Relaxed structures: Fm-3m NbN(100) on P42/mnm MgSb2O6(100)

9 cells of NbN(100) on 2 of MgSb2O6(100), with [01-1] along [001]; the film is strained by −0.4% and −0.9% in the plane and +0.5% along its normal. The learned potential PET-MAD placed the film on the substrate, for up to three pairs of terminations. DFT then relaxed up to 6 Å on each side of the interface, with the rest of the substrate held and the rest of the film rigid, and the same atoms of each slab alone.

The interface (16 Mg, 54 N, 54 Nb, 96 O and 32 Sb atoms), relaxed in r2SCAN+rVV10:
252
Lattice="0 9.2538 0 -9.3006 0 0 0 0 46.08" pbc="T T F"
O -6.383 2.961 7.052
O -1.733 2.961 7.052
O -6.38 6.292 7.052
O -1.729 6.292 7.052
O -6.156 0 7.182
O -1.505 0 7.182
Mg -6.933 4.627 8.025
Mg -2.282 4.627 8.025
Sb -6.891 1.557 8.16
Sb -2.241 1.557 8.16
Sb -6.89 7.695 8.159
Sb -2.24 7.695 8.159
O -7.99 0 8.885
O -3.34 0 8.885
O -8.031 3.017 8.997
O -3.381 3.017 8.997
O -8.033 6.237 8.996
O -3.382 6.237 8.996
O -5.622 1.556 9.636
O -0.971 1.556 9.636
O -5.605 4.627 9.602
O -0.955 4.627 9.602
O -5.623 7.698 9.637
O -0.973 7.698 9.637
Mg -9.277 0 10.514
Mg -4.627 0 10.514
Sb -4.665 3.082 10.487
Sb -0.014 3.082 10.487
Sb -4.665 6.173 10.487
Sb -0.015 6.173 10.487
O -8.358 1.589 11.397
O -3.708 1.589 11.397
O -8.414 4.628 11.364
O -3.764 4.628 11.364
O -8.358 7.665 11.398
O -3.708 7.665 11.398
O -6.045 3.043 11.915
O -1.395 3.043 11.915
O -6.044 6.211 11.916
O -1.394 6.211 11.916
O -6.079 0.001 11.952
O -1.429 0.001 11.952
Sb -6.975 1.55 12.831
Sb -2.325 1.55 12.831
Mg -6.975 4.627 12.831
Mg -2.325 4.627 12.831
Sb -6.975 7.703 12.831
Sb -2.325 7.703 12.831
O -7.864 0 13.719
O -3.213 0 13.719
O -7.896 3.041 13.752
O -3.246 3.041 13.752
O -7.896 6.212 13.752
O -3.246 6.212 13.752
O -5.571 1.585 14.235
O -0.921 1.585 14.235
O -5.571 7.668 14.235
O -0.921 7.668 14.235
O -5.539 4.627 14.267
O -0.888 4.627 14.267
Mg -4.65 0 15.156
Mg 0 0 15.156
Sb -4.65 3.076 15.156
Sb 0 3.076 15.156
Sb -4.65 6.177 15.156
Sb 0 6.177 15.156
O -8.412 4.627 16.044
O -3.762 4.627 16.044
O -8.38 1.585 16.077
O -3.729 1.585 16.077
O -8.38 7.668 16.077
O -3.729 7.668 16.077
O -6.087 0 16.593
O -1.437 0 16.593
O -6.055 3.041 16.56
O -1.404 3.041 16.56
O -6.055 6.212 16.56
O -1.404 6.212 16.56
Sb -6.975 1.55 17.481
Sb -2.325 1.55 17.481
Mg -6.975 4.627 17.481
Mg -2.325 4.627 17.481
Sb -6.975 7.703 17.481
Sb -2.325 7.703 17.481
O -7.864 0 18.369
O -3.213 0 18.369
O -7.896 3.041 18.402
O -3.246 3.041 18.402
O -7.896 6.212 18.402
O -3.246 6.212 18.402
O -5.571 1.585 18.885
O -0.921 1.585 18.885
O -5.539 4.627 18.918
O -0.888 4.627 18.918
O -5.571 7.668 18.885
O -0.921 7.668 18.885
Mg -4.65 0 19.806
Mg 0 0 19.806
Sb -4.65 3.076 19.806
Sb 0 3.076 19.806
Sb -4.65 6.177 19.806
Sb 0 6.177 19.806
O -3.752 1.582 20.74
O -8.408 4.627 20.706
O -3.776 4.627 20.695
O -3.752 7.672 20.741
O -8.399 1.604 20.779
O -8.399 7.65 20.779
O -1.451 3.044 21.149
O -1.45 6.209 21.15
O -6.14 0.002 21.208
O -1.446 0 21.204
O -6.052 3.014 21.224
O -6.051 6.241 21.224
Sb -2.309 1.558 22.093
Mg -2.381 4.627 22.135
Sb -2.31 7.696 22.093
Sb -6.96 1.53 22.163
Mg -6.95 4.627 22.155
Sb -6.959 7.725 22.162
O -3.131 0 23.02
O -7.878 0 23.086
O -3.203 2.976 23.114
O -3.205 6.279 23.116
O -7.786 2.991 23.206
O -7.783 6.262 23.203
O -5.309 4.628 23.34
O -0.787 4.623 23.297
O -0.912 1.589 23.497
O -0.909 7.661 23.492
O -5.553 1.447 23.577
O -5.55 7.811 23.572
Sb -0.07 3.111 24.447
Sb -0.069 6.136 24.44
Mg -0.104 9.252 24.401
Mg -4.391 0.002 24.482
Sb -4.708 3.062 24.455
Sb -4.709 6.196 24.458
O -3.43 1.365 25.732
O -6.721 4.61 25.719
O -3.136 4.647 25.728
O -3.442 7.896 25.739
O -9.131 1.338 25.858
O -9.155 7.906 25.857
Nb -6.394 4.628 27.433
Nb -3.236 1.534 27.543
Nb -3.259 4.652 27.537
Nb -3.224 7.727 27.551
Nb -0.097 1.478 27.695
N -4.784 6.154 27.749
Nb -0.119 7.784 27.692
N -1.703 0.008 27.843
N -1.693 3.049 27.791
N -4.757 3.119 27.761
N -4.78 0.008 27.885
N -7.879 3.074 27.879
N -7.905 6.16 27.876
N -1.696 6.198 27.862
Nb -0.138 4.566 28.031
N -7.836 9.249 27.988
Nb -6.277 1.604 28.066
Nb -6.331 7.651 28.057
N -6.327 4.615 29.883
N -0.168 7.634 29.937
N -3.308 7.766 29.926
N -0.126 1.532 29.968
N -3.184 1.593 29.973
Nb -4.827 3.071 29.991
Nb -1.636 3.102 30.03
N -3.236 4.613 29.984
Nb -7.816 6.183 30.049
Nb -4.812 6.172 29.988
Nb -4.771 0.124 30.089
N -6.459 1.541 30.14
Nb -7.924 3.152 30.061
N -0.156 4.748 30.119
Nb -1.791 6.234 30.145
N -6.297 7.793 30.143
Nb -1.691 9.235 30.116
Nb -7.979 9.193 30.151
Nb -6.382 4.69 32.115
Nb -0.055 7.795 32.144
Nb -3.415 1.536 32.227
Nb -0.161 1.702 32.177
N -1.87 3.096 32.242
N -4.752 3.261 32.217
Nb -3.21 4.815 32.248
N -4.894 6.245 32.223
Nb -3.179 7.585 32.167
N -1.721 0.06 32.318
N -7.867 0.196 32.301
Nb -6.112 1.542 32.304
N -7.73 3.01 32.253
Nb -0.117 4.438 32.329
N -8.023 6.092 32.252
N -1.476 6.155 32.291
Nb -6.522 7.699 32.329
N -4.784 9.053 32.264
Nb -7.901 0.043 34.43
Nb -4.801 0.043 34.43
Nb -1.701 0.043 34.43
N -6.351 1.585 34.43
N -3.251 1.585 34.43
N -0.15 1.585 34.43
Nb -7.901 3.128 34.43
Nb -4.801 3.128 34.43
Nb -1.701 3.128 34.43
N -6.351 4.67 34.43
N -3.251 4.67 34.43
N -0.15 4.67 34.43
Nb -7.901 6.212 34.43
Nb -4.801 6.212 34.43
Nb -1.701 6.212 34.43
N -6.351 7.754 34.43
N -3.251 7.754 34.43
N -0.15 7.754 34.43
N -7.9 0.043 36.598
N -4.8 0.043 36.598
N -1.7 0.043 36.598
N -7.9 3.128 36.598
N -4.8 3.128 36.598
N -1.7 3.128 36.598
N -7.9 6.212 36.598
N -4.8 6.212 36.598
N -1.7 6.212 36.598
Nb -6.351 1.585 36.796
Nb -3.25 1.585 36.796
Nb -0.15 1.585 36.796
Nb -6.351 4.67 36.796
Nb -3.25 4.67 36.796
Nb -0.15 4.67 36.796
Nb -6.351 7.755 36.796
Nb -3.25 7.755 36.796
Nb -0.15 7.755 36.796
Nb -7.894 0.041 38.72
Nb -4.794 0.041 38.72
Nb -1.694 0.041 38.72
Nb -7.894 3.126 38.72
Nb -4.794 3.126 38.72
Nb -1.694 3.126 38.72
Nb -7.894 6.21 38.72
Nb -4.794 6.21 38.72
Nb -1.694 6.21 38.72
N -6.343 1.585 39.001
N -3.243 1.585 39.001
N -0.142 1.585 39.001
N -6.343 4.669 39.001
N -3.243 4.669 39.001
N -0.142 4.669 39.001
N -6.343 7.754 39.001
N -3.243 7.754 39.001
N -0.142 7.754 39.001

The strained slab of Fm-3m NbN(100) alone (54 N and 54 Nb atoms), relaxed in r2SCAN+rVV10:
108
Lattice="0 9.2538 0 -9.3006 0 0 0 0 25.6" pbc="T T F"
N -7.621 0.033 7.01
N -4.529 0.031 7.034
N -1.424 0.024 7.034
N -7.624 3.109 7.028
N -4.521 3.117 7.012
N -1.428 3.116 7.036
N -7.63 6.2 7.026
N -4.525 6.192 7.027
N -1.421 6.202 7.011
Nb -9.179 1.571 7.374
Nb -6.072 1.58 7.375
Nb -2.978 1.567 7.374
Nb -9.177 4.653 7.371
Nb -6.082 4.656 7.371
Nb -2.972 4.664 7.376
Nb -9.171 7.749 7.375
Nb -6.08 7.735 7.37
Nb -2.982 7.738 7.374
Nb -7.599 0.037 9.312
Nb -4.507 0.013 9.344
Nb -1.414 0.033 9.345
Nb -7.613 3.114 9.341
Nb -4.5 3.122 9.313
Nb -1.409 3.097 9.345
Nb -7.61 6.182 9.339
Nb -4.513 6.2 9.34
Nb -1.399 6.205 9.312
N -9.151 1.57 9.502
N -6.049 1.573 9.505
N -2.964 1.568 9.503
N -9.163 4.65 9.499
N -6.051 4.655 9.498
N -2.95 4.659 9.506
N -9.151 7.744 9.505
N -6.063 7.736 9.498
N -2.949 7.739 9.502
N -7.483 0.143 11.533
N -4.388 3.232 11.535
N -1.282 6.312 11.534
N -1.488 0.01 11.613
N -1.427 3.039 11.618
N -7.684 3.092 11.608
N -7.628 6.123 11.611
N -4.588 6.179 11.608
N -4.527 9.204 11.615
Nb -9.145 1.424 11.805
Nb -3.1 1.581 11.809
Nb -5.936 1.7 11.805
Nb -6.049 4.514 11.807
Nb -9.293 4.665 11.81
Nb -2.842 4.79 11.805
Nb -2.946 7.592 11.806
Nb -6.195 7.748 11.81
Nb -9.039 7.872 11.805
Nb -7.623 0.01 13.905
Nb -4.523 0.01 13.905
Nb -1.423 0.01 13.905
N -9.173 1.553 13.905
N -6.073 1.553 13.905
N -2.973 1.553 13.905
Nb -7.623 3.095 13.905
Nb -4.523 3.095 13.905
Nb -1.423 3.095 13.905
N -9.173 4.637 13.905
N -6.073 4.637 13.905
N -2.973 4.637 13.905
Nb -7.623 6.18 13.905
Nb -4.523 6.18 13.905
Nb -1.423 6.18 13.905
N -9.173 7.722 13.905
N -6.073 7.722 13.905
N -2.973 7.722 13.905
N -7.622 0.011 16.072
N -4.522 0.011 16.072
N -1.422 0.011 16.072
N -7.622 3.095 16.072
N -4.522 3.095 16.072
N -1.422 3.095 16.072
N -7.622 6.18 16.072
N -4.522 6.18 16.072
N -1.422 6.18 16.072
Nb -9.173 1.553 16.27
Nb -6.073 1.553 16.27
Nb -2.972 1.553 16.27
Nb -9.173 4.638 16.27
Nb -6.073 4.638 16.27
Nb -2.972 4.638 16.27
Nb -9.173 7.722 16.27
Nb -6.073 7.722 16.27
Nb -2.972 7.722 16.27
Nb -7.617 0.009 18.195
Nb -4.516 0.009 18.195
Nb -1.416 0.009 18.195
Nb -7.617 3.093 18.195
Nb -4.516 3.093 18.195
Nb -1.416 3.093 18.195
Nb -7.617 6.178 18.195
Nb -4.516 6.178 18.195
Nb -1.416 6.178 18.195
N -9.165 1.552 18.475
N -6.065 1.552 18.475
N -2.965 1.552 18.475
N -9.165 4.637 18.475
N -6.065 4.637 18.475
N -2.965 4.637 18.475
N -9.165 7.721 18.475
N -6.065 7.721 18.475
N -2.965 7.721 18.475
